Relaxed point defects in Ge8Te7Se (R3m)

Each is one defect in a periodic cell, named by the atoms that it adds and removes. Nearby atoms may have rearranged, and its site needn't be the most stable one. Unless it was free, the lattice is the bulk crystal's, which may come from another functional.

Ge in place of one Te atom (Ge33Se4Te27, charge -2), relaxed in HSE06:
64
Lattice="-8.2838 -4.7827 7.2076 0 9.5653 7.2076 -8.2838 4.7827 -7.2076" pbc="T T T"
Te -10.346 3.526 -5.079
Te -6.224 3.524 -5.079
Te -8.278 7.077 -5.079
Ge -10.305 6.134 -3.407
Ge -6.218 6.145 -3.423
Ge -8.28 2.804 -3.305
Ge -8.291 4.712 -1.576
Te -14.509 1.092 -1.518
Te -2.062 1.088 -1.52
Te -12.418 4.666 -1.51
Te -4.154 4.667 -1.509
Te -10.353 8.292 -1.511
Te -6.214 8.292 -1.513
Te -8.286 11.854 -1.455
Ge -8.276 6.948 -0.208
Ge -10.134 3.741 -0.095
Ge -6.435 3.748 -0.105
Ge -12.392 0.032 -0.022
Ge -4.167 0.031 -0.024
Ge -8.28 0.089 -0.032
Ge -14.479 3.746 0.1
Ge -2.085 3.743 0.106
Ge -10.317 10.901 0.198
Ge -6.246 10.899 0.201
Te -10.353 5.789 1.983
Te -6.213 5.788 1.982
Te -10.367 -1.292 2.082
Te -6.203 -1.297 2.082
Te -8.282 2.279 2.093
Te -14.499 5.865 2.061
Te -2.072 5.859 2.059
Te -12.417 9.435 2.12
Te -4.154 9.437 2.12
Se -8.285 9.36 2.202
Se -12.478 2.311 2.34
Se -4.077 2.304 2.352
Ge -4.16 4.647 3.499
Ge -12.394 4.655 3.499
Ge -8.278 4.824 3.507
Ge -12.443 -2.265 3.633
Ge -4.117 -2.269 3.631
Ge -10.151 8.486 3.595
Ge -6.408 8.49 3.59
Ge -10.485 1.404 3.656
Ge -6.063 1.405 3.663
Te -10.338 10.599 5.61
Te -6.234 10.603 5.61
Te -10.371 3.497 5.675
Te -6.197 3.494 5.675
Te -8.285 7.047 5.736
Te -8.288 -0.07 5.769
Te -12.474 7.109 5.841
Te -4.1 7.109 5.843
Ge -8.278 2.392 7.135
Ge -8.281 -4.668 7.236
Ge -12.447 2.5 7.209
Ge -4.111 2.495 7.207
Ge -10.387 6.121 7.331
Ge -6.175 6.12 7.341
Se -8.286 4.742 9.529
Ge -8.28 7.116 10.75
Ge -8.28 0.099 10.801
Ge -10.268 3.791 10.888
Ge -6.293 3.791 10.883

Ge in place of one Te atom (Ge33Se4Te27, charge -1, atomic moments summing to 0.7 μB), relaxed in HSE06:
64
Lattice="-8.2838 -4.7827 7.2076 0 9.5653 7.2076 -8.2838 4.7827 -7.2076" pbc="T T T"
Te -10.35 3.548 -5.078
Te -6.22 3.546 -5.077
Te -8.284 7.107 -5.075
Ge -8.281 2.803 -3.324
Ge -8.292 4.722 -1.587
Te -14.504 1.089 -1.526
Te -2.068 1.084 -1.527
Te -12.397 4.658 -1.509
Te -4.171 4.66 -1.506
Te -10.345 8.305 -1.51
Te -6.219 8.304 -1.511
Te -8.286 11.864 -1.422
Ge -8.276 6.946 -0.234
Ge -8.28 0.04 -0.054
Ge -10.147 3.733 -0.132
Ge -6.424 3.739 -0.144
Ge -12.39 0.028 -0.034
Ge -4.171 0.024 -0.038
Ge -14.481 3.739 0.117
Ge -2.079 3.735 0.122
Ge -10.322 10.94 0.245
Ge -6.241 10.939 0.249
Te -10.346 5.771 1.969
Te -6.218 5.765 1.965
Te -10.365 -1.288 2.092
Te -6.203 -1.293 2.092
Te -8.279 2.281 2.099
Te -14.486 5.863 2.055
Te -2.083 5.857 2.053
Te -12.415 9.421 2.117
Te -4.156 9.425 2.117
Se -8.285 9.296 2.152
Se -12.453 2.33 2.334
Se -4.104 2.326 2.339
Ge -12.384 4.661 3.487
Ge -4.172 4.654 3.485
Ge -8.276 4.793 3.491
Ge -12.442 -2.263 3.631
Ge -4.115 -2.27 3.628
Ge -10.15 8.463 3.575
Ge -6.409 8.471 3.572
Ge -10.459 1.409 3.673
Ge -6.094 1.409 3.679
Ge -14.458 1.409 3.777
Ge -2.089 1.411 3.78
Te -10.323 10.593 5.596
Te -6.247 10.598 5.594
Te -10.376 3.498 5.692
Te -6.189 3.494 5.691
Te -8.285 -0.074 5.781
Te -8.284 7.047 5.763
Te -12.471 7.107 5.857
Te -4.102 7.102 5.856
Ge -8.281 -4.681 7.221
Ge -8.277 2.388 7.156
Ge -12.449 2.51 7.233
Ge -4.107 2.504 7.227
Ge -10.391 6.124 7.366
Ge -6.17 6.12 7.375
Se -8.286 4.731 9.531
Ge -8.28 0.087 10.779
Ge -8.279 7.103 10.75
Ge -10.271 3.79 10.897
Ge -6.292 3.79 10.893
